Relaxed surfaces of Rb3SbSe3 (P213)

Miller indices refer to the conventional cell with roughly a = 10.2 Å. A slab's termination, or an adsorbate's site, needn't be the most stable one. Unless it was free, the lattice is the bulk crystal's, which may come from another functional.

A (100) slab (36 Rb, 12 Sb and 36 Se atoms), relaxed in r2SCAN+rVV10 with the first 34 atoms held:
84
Lattice="10.0947 0 0 0 10.0947 0 0 0 45.4478" pbc="T T F"
Rb 3.226 6.868 16.974
Rb 6.939 8.203 17.044
Se 4.003 0.037 17.308
Se 6.092 5.084 18.045
Rb 3.156 3.156 18.309
Rb 6.868 1.821 18.379
Se 0.037 2.155 19.156
Rb 9.354 5.788 19.46
Sb 0.296 9.799 19.904
Se 2.892 6.092 20.237
Se 7.939 9.05 20.163
Sb 5.343 5.343 20.496
Rb 4.307 9.354 20.941
Se 5.084 2.892 21.245
Rb 1.821 3.226 22.021
Rb 8.203 1.891 22.092
Se 1.045 10.058 22.356
Se 9.05 5.011 23.092
Rb 1.891 6.939 23.356
Rb 8.274 8.274 23.426
Se 5.011 7.939 24.203
Rb 5.788 4.307 24.507
Sb 4.752 0.296 24.952
Se 7.203 1.045 25.211
Se 2.155 4.003 25.284
Sb 9.799 4.752 25.543
Rb 0.74 0.74 25.988
Se 10.058 7.203 26.292
Rb 3.226 6.868 27.069
Rb 6.939 8.203 27.139
Se 4.003 0.037 27.403
Se 6.092 5.084 28.139
Rb 3.156 3.156 28.403
Rb 6.868 1.821 28.474
Rb 3.066 3.499 7.917
Se 6.19 4.968 7.926
Rb 7.1 1.698 8.104
Se 0.109 2.267 9.127
Rb 9.213 5.79 9.542
Sb 0.373 9.883 9.809
Se 8.037 9.064 9.937
Se 2.978 6.017 10.095
Sb 5.38 5.087 10.319
Se 4.987 2.56 10.787
Rb 4.359 9.172 10.931
Rb 8.147 1.875 11.949
Rb 1.881 3.186 11.932
Se 1.038 10.046 12.294
Se 9.041 4.975 13.016
Rb 1.896 6.899 13.219
Rb 8.275 8.273 13.282
Se 5.02 7.908 14.134
Rb 5.759 4.284 14.337
Sb 4.742 0.276 14.856
Se 7.187 1.045 15.095
Se 2.171 4.007 15.193
Sb 9.811 4.747 15.462
Rb 0.736 0.74 15.878
Se 10.06 7.207 16.173
Se 0.035 2.16 29.275
Rb 9.359 5.788 29.569
Sb 0.284 9.795 29.985
Se 7.924 9.055 30.255
Se 2.907 6.093 30.353
Sb 5.353 5.324 30.592
Rb 4.336 9.332 31.111
Se 5.075 2.861 31.313
Rb 8.198 1.851 32.228
Rb 1.82 3.226 32.166
Se 1.054 10.022 32.432
Se 9.056 4.999 33.154
Rb 1.947 6.922 33.499
Rb 8.213 8.234 33.516
Rb 5.736 4.124 34.517
Se 5.108 7.607 34.661
Sb 4.715 0.04 35.129
Se 7.117 0.97 35.352
Se 2.058 4.017 35.51
Sb 9.722 4.835 35.638
Rb 0.882 0.742 35.906
Se 9.986 7.314 36.321
Rb 2.995 6.745 37.344
Rb 7.029 8.546 37.531
Se 3.904 10.016 37.522
